Relaxed structures: P63mc ZnO(10-10) on C2/m As2Te3(100)

5 cells of ZnO(10-10) on 2 of As2Te3(100), with [2-423] along [010]; the film is strained by −0.9% and −3.3% in the plane and +2.5% along its normal. The learned potential PET-MAD placed the film on the substrate, for up to three pairs of terminations. DFT then relaxed up to 6 Å on each side of the interface, with the rest of the substrate held and the rest of the film rigid, and the same atoms of each slab alone.

The strained slab of P63mc ZnO(10-10) alone (80 O and 80 Zn atoms), relaxed in r2SCAN+rVV10:
160
Lattice="-8.0433 0 0 -4.0217 -10.0225 0 0 0 34.56" pbc="T T F"
O -6.637 -8.294 6.735
O -4.223 -6.289 6.735
O -1.811 -4.284 6.735
O -7.441 -2.28 6.735
O -5.028 -0.275 6.735
Zn -10.166 -8.887 7.082
Zn -7.753 -6.884 7.083
Zn -5.339 -4.88 7.083
Zn -2.927 -2.874 7.082
Zn -0.513 -0.87 7.083
Zn -7.471 -9.742 7.642
Zn -5.058 -7.737 7.642
Zn -2.645 -5.733 7.642
Zn -8.275 -3.728 7.642
Zn -5.862 -1.724 7.642
O -3.85 -9.265 7.788
O -9.481 -7.261 7.789
O -7.068 -5.256 7.789
O -4.655 -3.252 7.789
O -2.242 -1.248 7.788
O -7.862 -9.276 9.584
O -5.449 -7.272 9.584
O -3.036 -5.267 9.584
O -8.666 -3.263 9.585
O -6.253 -1.258 9.584
Zn -11.488 -9.751 9.674
Zn -9.075 -7.746 9.674
Zn -6.662 -5.742 9.674
Zn -4.249 -3.737 9.674
Zn -1.836 -1.733 9.674
Zn -6.282 -8.724 10.589
O -10.686 -8.262 10.632
Zn -3.869 -6.72 10.589
O -8.273 -6.258 10.632
Zn -9.5 -4.715 10.589
O -5.86 -4.253 10.632
Zn -7.087 -2.711 10.589
O -3.447 -2.248 10.632
Zn -4.674 -0.706 10.589
O -1.034 -0.244 10.632
Zn -10.29 -8.736 12.477
O -6.652 -8.277 12.468
Zn -7.877 -6.732 12.477
O -4.239 -6.272 12.468
Zn -5.464 -4.727 12.477
O -1.826 -4.268 12.468
Zn -3.051 -2.723 12.477
O -7.457 -2.263 12.468
Zn -0.638 -0.718 12.477
O -5.044 -0.259 12.468
Zn -7.475 -9.739 13.476
O -3.837 -9.278 13.485
Zn -5.062 -7.734 13.476
O -9.467 -7.274 13.485
Zn -2.649 -5.73 13.476
O -7.054 -5.269 13.485
Zn -8.279 -3.725 13.476
O -4.641 -3.265 13.485
Zn -5.866 -1.721 13.476
O -2.228 -1.261 13.485
Zn -11.496 -9.739 15.346
O -7.859 -9.279 15.337
Zn -9.084 -7.734 15.346
O -5.446 -7.274 15.337
Zn -6.671 -5.729 15.346
O -3.033 -5.27 15.337
Zn -4.258 -3.725 15.346
O -8.663 -3.265 15.337
Zn -1.845 -1.72 15.346
O -6.25 -1.261 15.337
Zn -6.268 -8.736 16.345
Zn -3.855 -6.732 16.345
Zn -9.486 -4.727 16.345
Zn -7.073 -2.723 16.345
Zn -4.66 -0.718 16.345
O -10.674 -8.276 16.355
O -8.261 -6.272 16.355
O -5.848 -4.267 16.355
O -3.435 -2.263 16.355
O -1.022 -0.258 16.355
Zn -10.29 -8.736 18.215
O -6.652 -8.277 18.206
Zn -7.877 -6.732 18.215
O -4.239 -6.272 18.206
Zn -5.464 -4.727 18.215
O -1.826 -4.268 18.206
Zn -3.051 -2.723 18.215
O -7.457 -2.263 18.206
Zn -0.638 -0.718 18.215
O -5.044 -0.259 18.206
Zn -7.475 -9.739 19.215
O -3.837 -9.278 19.224
Zn -5.062 -7.734 19.215
O -9.467 -7.274 19.224
Zn -2.649 -5.73 19.215
O -7.054 -5.269 19.224
Zn -8.279 -3.725 19.215
O -4.641 -3.265 19.224
Zn -5.866 -1.721 19.215
O -2.228 -1.261 19.224
Zn -11.496 -9.739 21.084
O -7.859 -9.279 21.076
Zn -9.084 -7.734 21.084
O -5.446 -7.274 21.076
Zn -6.671 -5.729 21.084
O -3.033 -5.27 21.076
Zn -4.258 -3.725 21.084
O -8.663 -3.265 21.076
Zn -1.845 -1.72 21.084
O -6.25 -1.261 21.076
Zn -6.268 -8.736 22.084
O -10.674 -8.276 22.093
Zn -3.855 -6.732 22.084
O -8.261 -6.272 22.093
Zn -9.486 -4.727 22.084
O -5.848 -4.267 22.093
Zn -7.073 -2.723 22.084
O -3.435 -2.263 22.093
Zn -4.66 -0.718 22.084
O -1.022 -0.258 22.093
O -6.664 -8.265 23.929
O -4.251 -6.261 23.929
O -1.838 -4.256 23.929
O -7.468 -2.252 23.929
O -5.055 -0.247 23.929
Zn -10.302 -8.726 23.97
Zn -7.889 -6.721 23.97
Zn -5.476 -4.717 23.97
Zn -3.063 -2.712 23.97
Zn -0.65 -0.708 23.97
Zn -7.465 -9.754 24.886
Zn -5.052 -7.75 24.886
Zn -2.639 -5.745 24.886
Zn -8.269 -3.741 24.886
Zn -5.856 -1.736 24.886
O -3.838 -9.28 24.977
O -9.469 -7.276 24.977
O -7.056 -5.271 24.977
O -4.643 -3.267 24.977
O -2.23 -1.262 24.977
O -7.868 -9.273 26.772
O -5.455 -7.269 26.772
O -3.042 -5.264 26.772
O -8.673 -3.26 26.772
O -6.26 -1.255 26.772
Zn -11.493 -9.751 26.916
Zn -9.08 -7.747 26.916
Zn -6.667 -5.742 26.916
Zn -4.254 -3.738 26.916
Zn -1.841 -1.733 26.916
Zn -6.138 -8.896 27.477
Zn -3.725 -6.891 27.477
Zn -9.355 -4.887 27.477
Zn -6.942 -2.882 27.477
Zn -4.529 -0.878 27.477
O -10.658 -8.305 27.825
O -8.245 -6.3 27.825
O -5.832 -4.296 27.825
O -3.419 -2.291 27.825
O -1.006 -0.287 27.825
